Relaxed structures from a DFT study of Ga on As's site at the As core of the 30° Shockley partial in GaAs (F-43m)

They can include metastable forms and reference structures, such as a clean host or a free molecule. Learned potentials proposed many of the starting structures, and made any amorphous part.

The defect in the dipole's cell (As287Ga289), relaxed in r2SCAN:
576
Lattice="21.4436 -19.6645 0.9696 20.3312 19.6645 -0.8532 0 0 16.0337" pbc="T T T"
As 12.499 9.423 -0.363
Ga 28.722 10.217 -0.288
As 17.196 6.135 -0.184
As 24.149 6.116 -0.151
Ga 19.516 6.94 -0.152
Ga 26.457 6.929 -0.205
As 19.489 9.394 -0.163
As 26.425 9.379 -0.208
Ga 14.835 10.225 -0.234
Ga 21.806 10.203 -0.157
As 14.859 12.684 -0.204
As 21.909 2.847 -0.072
Ga 17.257 3.681 -0.121
Ga 24.215 3.665 -0.097
As 21.808 12.66 -0.12
Ga 17.192 13.491 -0.13
Ga 24.119 13.469 -0.147
As 24.149 15.929 -0.071
Ga 22.017 0.396 0.044
As 17.258 15.947 -0.042
Ga 19.59 16.776 -0.015
Ga 15.155 0.414 0.067
Ga 26.857 -2.857 0.236
As 12.883 -0.42 0.158
Ga 12.937 -2.889 0.285
As 29.295 -6.93 0.401
As 31.644 -3.58 0.395
Ga 10.723 -6.283 0.467
Ga 31.624 -6.061 0.495
As 10.713 -3.876 0.48
As 8.389 -7.016 0.596
Ga 6.132 -2.942 0.731
Ga 34.003 -2.804 0.863
As 6.328 -0.46 0.872
Ga 4.019 0.437 1.013
As 41.238 -0.425 1.108
Ga 38.945 0.416 1.165
As 4.25 2.884 1.207
As 34.169 -0.363 1.282
Ga 6.605 3.682 1.256
As 6.653 6.143 1.373
Ga 34.492 3.747 1.507
As 34.529 6.188 1.536
Ga 9.527 -0.695 1.552
Ga 8.994 6.945 1.552
Ga 11.333 10.265 1.617
As 11.449 2.916 1.671
As 32.193 2.993 1.676
As 13.704 6.168 1.719
Ga 29.908 6.991 1.672
As 29.89 9.429 1.694
Ga 13.773 3.719 1.797
As 27.622 6.129 1.791
Ga 16.03 6.966 1.805
As 16.009 9.418 1.785
As 22.949 9.371 1.845
Ga 18.333 10.22 1.84
Ga 25.257 10.172 1.806
As 25.236 12.615 1.842
As 18.425 2.855 1.909
As 25.38 2.852 1.91
Ga 20.739 3.664 1.92
Ga 27.679 3.674 1.851
As 20.673 6.115 1.862
Ga 22.986 6.922 1.854
As 18.345 12.675 1.877
Ga 20.664 13.487 1.896
As 23.213 -0.422 2.046
As 30.044 -0.407 1.954
Ga 25.515 0.4 2.008
As 20.716 15.944 1.982
Ga 23.035 16.765 1.963
As 16.255 -0.414 2.107
Ga 18.557 0.406 2.065
Ga 11.577 0.518 2.06
As 18.741 -16.786 2.211
Ga 21.053 -15.957 2.179
As 21.036 -3.686 2.187
Ga 16.385 -2.867 2.21
Ga 23.349 -2.872 2.19
As 21.112 -13.502 2.253
Ga 16.499 -12.667 2.312
Ga 23.432 -12.684 2.264
As 16.5 -10.217 2.332
As 23.452 -10.228 2.29
Ga 18.809 -9.403 2.289
Ga 25.776 -9.413 2.333
As 18.784 -6.951 2.27
As 25.767 -6.957 2.306
Ga 14.142 -6.146 2.345
Ga 21.096 -6.138 2.255
As 14.09 -3.692 2.292
As 28.051 -3.676 2.284
Ga 30.372 -2.819 2.321
Ga 28.092 -6.131 2.377
Ga 9.426 -2.956 2.42
Ga 32.173 0.653 2.378
As 30.453 -10.246 2.483
Ga 11.873 -9.438 2.464
As 11.852 -6.997 2.489
As 32.795 -6.925 2.536
Ga 7.207 -6.269 2.623
As 7.197 -3.845 2.698
Ga 35.138 -6.144 2.759
As 35.194 -3.687 2.845
Ga 37.551 -2.887 2.94
Ga 7.468 0.456 2.909
As 2.87 -0.431 2.979
Ga 0.573 0.423 3.033
As 37.798 -0.434 3.15
Ga 35.513 0.368 3.247
As 7.818 2.859 3.28
As 35.623 2.856 3.461
Ga 10.202 3.635 3.62
As 10.168 6.109 3.601
Ga 33.379 6.988 3.56
Ga 31.085 3.844 3.691
As 31.051 6.258 3.68
Ga 12.503 6.951 3.7
As 12.498 9.422 3.651
Ga 28.736 10.207 3.724
As 14.922 2.858 3.843
As 28.842 2.858 3.843
As 17.189 6.126 3.826
Ga 26.463 6.938 3.803
As 19.487 9.39 3.847
As 26.429 9.387 3.8
Ga 14.832 10.23 3.778
As 14.85 12.691 3.808
As 21.913 2.849 3.933
Ga 17.249 3.67 3.895
Ga 24.217 3.664 3.909
As 24.157 6.117 3.856
Ga 19.511 6.935 3.86
Ga 21.804 10.201 3.854
As 21.809 12.659 3.891
Ga 17.183 13.493 3.885
Ga 24.122 13.469 3.864
As 24.161 15.931 3.947
Ga 22.052 0.399 4.04
Ga 28.912 0.379 3.979
As 17.239 15.948 3.978
Ga 19.567 16.777 4
As 12.668 -0.413 4.135
As 19.756 -0.419 4.058
As 26.626 -0.423 4.056
Ga 15.013 0.406 4.069
As 22.2 -16.781 4.177
Ga 17.584 -15.962 4.232
Ga 24.531 -15.955 4.191
As 17.564 -3.688 4.208
As 24.528 -3.693 4.218
Ga 19.867 -2.871 4.18
As 17.643 -13.503 4.298
As 24.593 -13.499 4.27
Ga 19.952 -12.682 4.264
Ga 26.925 -12.685 4.334
As 19.966 -10.226 4.29
Ga 15.345 -9.407 4.347
Ga 22.282 -9.41 4.289
As 15.319 -6.959 4.332
As 22.264 -6.956 4.269
Ga 17.623 -6.139 4.275
Ga 24.584 -6.145 4.294
Ga 12.891 -2.865 4.272
Ga 26.846 -2.866 4.252
As 13.048 -10.242 4.433
As 26.954 -10.222 4.352
As 29.298 -6.927 4.409
As 31.661 -3.579 4.4
Ga 29.287 -9.399 4.46
Ga 10.662 -6.141 4.481
Ga 31.63 -6.06 4.501
As 10.594 -3.67 4.463
As 8.381 -7.014 4.611
Ga 6.147 -2.943 4.731
Ga 34.042 -2.842 4.856
As 6.378 -0.463 4.875
Ga 32.258 0.648 4.861
Ga 4.057 0.422 4.973
As 41.172 -0.422 5.128
Ga 38.878 0.417 5.202
As 4.26 2.875 5.214
As 34.383 -0.429 5.277
Ga 6.609 3.69 5.291
As 6.653 6.15 5.374
Ga 34.514 3.751 5.485
As 34.538 6.19 5.541
As 32.231 2.972 5.639
Ga 8.991 6.951 5.567
Ga 11.331 10.268 5.627
As 11.387 2.793 5.715
As 13.679 6.122 5.734
Ga 29.905 6.995 5.713
As 29.891 9.43 5.718
Ga 13.724 3.659 5.814
Ga 27.67 3.677 5.83
As 27.617 6.131 5.801
Ga 16.011 6.94 5.814
As 15.998 9.398 5.792
Ga 18.325 10.207 5.848
Ga 25.268 10.187 5.816
As 30.242 -0.35 5.948
As 18.435 2.856 5.914
As 25.374 2.851 5.92
Ga 20.747 3.667 5.927
As 20.681 6.119 5.869
Ga 22.993 6.928 5.859
As 22.959 9.38 5.853
As 25.254 12.637 5.855
As 18.34 12.664 5.883
Ga 20.659 13.482 5.903
As 16.282 -0.419 6.042
Ga 18.578 0.405 6.032
Ga 25.479 0.399 6.046
As 20.709 15.94 5.984
Ga 23.022 16.773 5.967
As 23.189 -0.425 6.071
As 18.724 -16.784 6.223
Ga 21.04 -15.953 6.191
As 21.033 -3.688 6.199
Ga 16.39 -2.871 6.197
Ga 23.345 -2.875 6.201
Ga 11.623 0.376 6.239
As 21.106 -13.498 6.262
Ga 16.505 -12.665 6.317
Ga 23.426 -12.677 6.273
As 16.503 -10.216 6.343
As 23.452 -10.221 6.298
Ga 18.81 -9.403 6.299
Ga 25.778 -9.405 6.344
As 18.783 -6.952 6.282
As 25.775 -6.947 6.314
Ga 14.15 -6.155 6.334
Ga 21.095 -6.139 6.266
As 14.093 -3.7 6.255
As 28.073 -3.656 6.289
Ga 30.401 -2.782 6.32
Ga 11.876 -9.45 6.438
As 11.859 -7.01 6.427
Ga 28.103 -6.117 6.385
As 30.452 -10.242 6.494
As 32.791 -6.923 6.548
Ga 7.225 -6.224 6.635
Ga 9.525 -3.02 6.601
As 7.223 -3.782 6.724
Ga 35.132 -6.141 6.779
As 35.178 -3.683 6.881
As 2.859 -0.423 6.943
Ga 37.529 -2.874 6.962
Ga 0.574 0.424 7.005
Ga 7.35 0.433 6.977
As 9.516 -0.624 7.245
As 37.715 -0.415 7.202
Ga 35.417 0.446 7.335
As 7.765 2.853 7.306
As 35.605 2.903 7.482
Ga 10.157 3.612 7.634
As 10.157 6.091 7.607
Ga 33.375 6.986 7.565
Ga 31.088 3.721 7.677
As 31.073 6.173 7.679
Ga 12.491 6.941 7.709
As 12.495 9.414 7.658
Ga 28.724 10.216 7.731
As 14.947 2.854 7.848
As 28.815 2.881 7.841
As 17.196 6.134 7.833
Ga 26.458 6.929 7.813
As 26.427 9.381 7.81
Ga 14.83 10.219 7.785
As 14.855 12.679 7.814
Ga 28.998 0.438 7.914
As 21.912 2.848 7.944
Ga 17.26 3.682 7.897
Ga 24.217 3.665 7.919
As 24.151 6.117 7.866
Ga 19.517 6.94 7.866
As 19.489 9.393 7.855
Ga 21.805 10.203 7.862
As 21.804 12.658 7.899
Ga 17.186 13.488 7.889
Ga 24.114 13.47 7.872
As 24.136 15.926 7.95
As 26.696 -0.411 8.034
As 17.249 15.944 7.976
Ga 19.577 16.778 8.006
As 12.962 -0.457 8.135
As 19.718 -0.417 8.072
Ga 15.208 0.413 8.058
Ga 22.02 0.396 8.057
As 22.197 -16.781 8.178
Ga 17.583 -15.955 8.248
Ga 24.526 -15.951 8.194
As 17.55 -3.685 8.214
As 24.536 -3.684 8.224
Ga 19.856 -2.868 8.187
As 17.641 -13.498 8.31
As 24.591 -13.497 8.273
Ga 19.951 -12.679 8.276
Ga 26.925 -12.689 8.343
As 19.968 -10.223 8.3
Ga 22.284 -9.407 8.299
As 15.308 -6.958 8.339
As 22.268 -6.953 8.277
Ga 17.614 -6.138 8.283
Ga 24.589 -6.138 8.301
Ga 12.982 -2.92 8.288
Ga 26.856 -2.857 8.253
As 13.031 -10.231 8.44
As 26.953 -10.225 8.36
Ga 15.336 -9.41 8.355
As 29.294 -6.927 8.42
As 31.645 -3.579 8.413
Ga 29.284 -9.399 8.471
Ga 10.73 -6.312 8.477
Ga 31.624 -6.059 8.513
As 10.753 -3.903 8.475
As 8.392 -7.015 8.613
Ga 6.1 -2.91 8.743
Ga 34.004 -2.803 8.881
As 6.138 -0.434 8.893
Ga 3.905 0.443 9.002
As 41.217 -0.423 9.126
Ga 38.932 0.416 9.182
As 4.225 2.886 9.23
As 34.177 -0.363 9.302
Ga 6.587 3.689 9.3
As 6.641 6.148 9.392
Ga 34.494 3.746 9.525
As 34.53 6.188 9.554
Ga 8.986 6.939 9.575
Ga 11.33 10.262 9.635
As 11.43 2.813 9.697
As 32.195 2.991 9.694
As 13.691 6.135 9.737
Ga 29.909 6.989 9.689
As 29.893 9.427 9.71
As 9.587 -0.63 9.777
Ga 13.746 3.678 9.812
As 27.622 6.128 9.808
Ga 16.019 6.948 9.822
As 16.002 9.404 9.802
Ga 25.272 10.195 9.823
As 18.433 2.857 9.924
As 25.381 2.852 9.928
Ga 20.744 3.669 9.936
Ga 27.679 3.673 9.868
As 20.68 6.121 9.879
Ga 22.993 6.932 9.871
As 22.962 9.385 9.861
Ga 18.327 10.213 9.857
As 25.265 12.646 9.855
As 18.34 12.669 9.894
Ga 20.659 13.484 9.914
As 30.046 -0.406 9.972
Ga 25.513 0.4 10.026
As 20.709 15.941 9.998
Ga 23.023 16.771 9.981
As 16.281 -0.416 10.115
As 23.21 -0.422 10.064
Ga 11.769 0.396 10.07
Ga 18.575 0.407 10.078
As 18.734 -16.786 10.228
Ga 21.045 -15.953 10.197
As 21.033 -3.685 10.204
Ga 16.405 -2.869 10.223
Ga 23.347 -2.872 10.207
As 21.108 -13.499 10.27
Ga 16.5 -12.666 10.33
Ga 23.427 -12.68 10.282
As 23.45 -10.224 10.307
Ga 18.809 -9.403 10.307
As 25.766 -6.954 10.323
As 18.783 -6.95 10.288
Ga 21.095 -6.138 10.273
As 14.116 -3.708 10.307
As 28.05 -3.674 10.301
Ga 30.372 -2.818 10.339
As 16.5 -10.215 10.35
Ga 25.774 -9.41 10.352
Ga 14.156 -6.161 10.359
Ga 28.091 -6.128 10.395
Ga 9.56 -3.024 10.409
Ga 32.178 0.651 10.396
As 30.45 -10.249 10.501
Ga 11.88 -9.455 10.475
As 11.868 -7.017 10.494
As 32.794 -6.927 10.553
Ga 7.236 -6.208 10.633
As 7.253 -3.763 10.69
Ga 35.137 -6.145 10.777
Ga 7.502 0.407 10.769
As 35.194 -3.688 10.864
Ga 37.55 -2.886 10.961
As 2.821 -0.427 11.001
Ga 0.546 0.424 11.057
As 37.805 -0.434 11.178
Ga 35.519 0.368 11.272
As 7.807 2.824 11.283
As 35.623 2.857 11.481
Ga 10.181 3.595 11.627
As 10.167 6.081 11.608
Ga 33.381 6.987 11.579
Ga 31.086 3.844 11.708
As 31.052 6.258 11.697
Ga 12.496 6.94 11.714
As 12.497 9.414 11.665
Ga 28.737 10.215 11.735
As 17.192 6.128 11.842
Ga 26.465 6.941 11.818
As 26.432 9.392 11.816
Ga 14.83 10.226 11.794
As 14.85 12.688 11.825
As 14.93 2.857 11.858
As 28.842 2.859 11.86
Ga 17.253 3.673 11.908
Ga 24.217 3.666 11.926
As 24.159 6.12 11.872
Ga 19.513 6.938 11.875
As 19.491 9.393 11.862
Ga 21.808 10.206 11.869
As 21.817 12.663 11.904
Ga 17.183 13.491 11.902
Ga 24.131 13.479 11.876
As 24.183 15.938 11.946
Ga 28.912 0.379 11.996
As 21.914 2.851 11.95
As 17.241 15.948 11.997
Ga 19.571 16.777 12.018
As 19.752 -0.417 12.083
As 26.625 -0.422 12.073
Ga 15.068 0.41 12.087
Ga 22.05 0.4 12.061
As 22.189 -16.78 12.193
Ga 24.517 -15.948 12.207
As 17.565 -3.685 12.233
As 24.526 -3.692 12.236
Ga 19.868 -2.869 12.2
As 12.76 -0.437 12.172
Ga 17.583 -15.961 12.252
As 17.642 -13.503 12.318
As 24.587 -13.494 12.288
Ga 19.952 -12.682 12.285
As 19.965 -10.225 12.31
Ga 22.281 -9.41 12.309
As 22.262 -6.955 12.287
Ga 17.623 -6.138 12.295
Ga 24.583 -6.144 12.312
Ga 12.94 -2.89 12.298
Ga 26.844 -2.865 12.27
Ga 26.92 -12.681 12.354
As 26.952 -10.219 12.369
Ga 15.346 -9.407 12.368
As 15.32 -6.957 12.357
As 29.298 -6.925 12.425
As 31.66 -3.578 12.417
As 13.049 -10.242 12.454
Ga 29.285 -9.397 12.476
Ga 10.682 -6.17 12.483
Ga 31.629 -6.059 12.518
As 10.652 -3.707 12.476
As 8.388 -7.004 12.619
Ga 6.169 -2.907 12.741
As 6.384 -0.439 12.817
Ga 34.042 -2.842 12.874
Ga 4.086 0.421 12.95
Ga 32.259 0.648 12.881
As 41.188 -0.424 13.171
Ga 38.89 0.416 13.237
As 4.259 2.876 13.22
As 34.384 -0.43 13.298
Ga 6.611 3.677 13.283
As 6.654 6.14 13.384
Ga 34.514 3.752 13.504
As 34.537 6.192 13.562
Ga 8.991 6.946 13.569
Ga 11.331 10.267 13.64
As 11.398 2.796 13.717
As 32.232 2.973 13.657
As 13.684 6.125 13.747
Ga 29.904 6.999 13.727
As 29.89 9.435 13.731
Ga 13.726 3.662 13.826
Ga 27.67 3.679 13.846
As 27.617 6.133 13.816
Ga 16.014 6.943 13.829
As 16.001 9.401 13.807
Ga 25.269 10.189 13.832
As 18.434 2.857 13.931
As 25.374 2.852 13.937
Ga 20.746 3.667 13.944
As 20.681 6.12 13.885
Ga 22.993 6.929 13.876
As 22.96 9.382 13.869
Ga 18.328 10.211 13.863
As 25.258 12.639 13.867
As 18.347 12.668 13.898
Ga 20.668 13.486 13.917
As 30.242 -0.35 13.965
As 20.728 15.945 13.997
Ga 23.049 16.774 13.971
As 16.273 -0.414 14.087
As 23.187 -0.425 14.091
Ga 18.572 0.407 14.064
Ga 25.478 0.399 14.064
As 18.725 -16.785 14.242
Ga 21.04 -15.956 14.209
As 21.032 -3.686 14.22
Ga 16.391 -2.866 14.225
Ga 23.344 -2.874 14.22
Ga 11.632 0.378 14.21
As 21.107 -13.5 14.282
Ga 16.505 -12.663 14.337
Ga 23.427 -12.677 14.294
As 23.452 -10.221 14.317
Ga 18.809 -9.402 14.319
As 18.782 -6.95 14.303
As 25.775 -6.947 14.332
Ga 21.094 -6.139 14.285
As 14.096 -3.693 14.306
As 28.073 -3.656 14.305
Ga 30.4 -2.782 14.336
As 16.502 -10.214 14.364
Ga 25.778 -9.406 14.362
Ga 14.148 -6.149 14.362
Ga 28.103 -6.117 14.401
As 30.452 -10.245 14.503
Ga 11.876 -9.446 14.459
As 11.859 -7.005 14.452
As 32.792 -6.924 14.563
Ga 7.229 -6.222 14.649
Ga 9.541 -3.023 14.574
As 7.238 -3.784 14.723
Ga 35.133 -6.141 14.795
As 35.179 -3.684 14.898
Ga 7.439 0.424 14.882
Ga 37.531 -2.875 14.979
As 2.948 -0.426 14.971
Ga 0.633 0.417 15.043
As 9.571 -0.644 15.062
As 37.716 -0.416 15.226
As 7.786 2.847 15.301
Ga 35.418 0.447 15.356
As 35.607 2.903 15.5
Ga 10.168 3.633 15.631
As 10.162 6.107 15.61
Ga 33.372 6.993 15.585
Ga 31.087 3.725 15.694
As 31.071 6.177 15.695
Ga 12.498 6.952 15.719
Ga 28.998 0.439 15.93
As 14.942 2.859 15.865
As 28.814 2.882 15.857
As 26.697 -0.411 16.05
As 19.713 -0.417 16.098
As 22.209 -16.785 16.194
Ga 24.535 -15.959 16.2
As 17.547 -3.682 16.241
As 24.537 -3.685 16.242
Ga 19.854 -2.868 16.209
Ga 17.585 -15.956 16.267
As 17.642 -13.499 16.328
As 24.598 -13.503 16.292
Ga 19.952 -12.68 16.294
As 19.969 -10.224 16.318
Ga 22.285 -9.408 16.317
As 22.269 -6.953 16.295
Ga 17.61 -6.135 16.304
Ga 24.59 -6.139 16.319
Ga 26.932 -12.696 16.353
As 26.956 -10.23 16.377
Ga 15.333 -9.406 16.376
As 15.303 -6.954 16.365
As 13.027 -10.223 16.463
Ga 29.286 -9.402 16.483
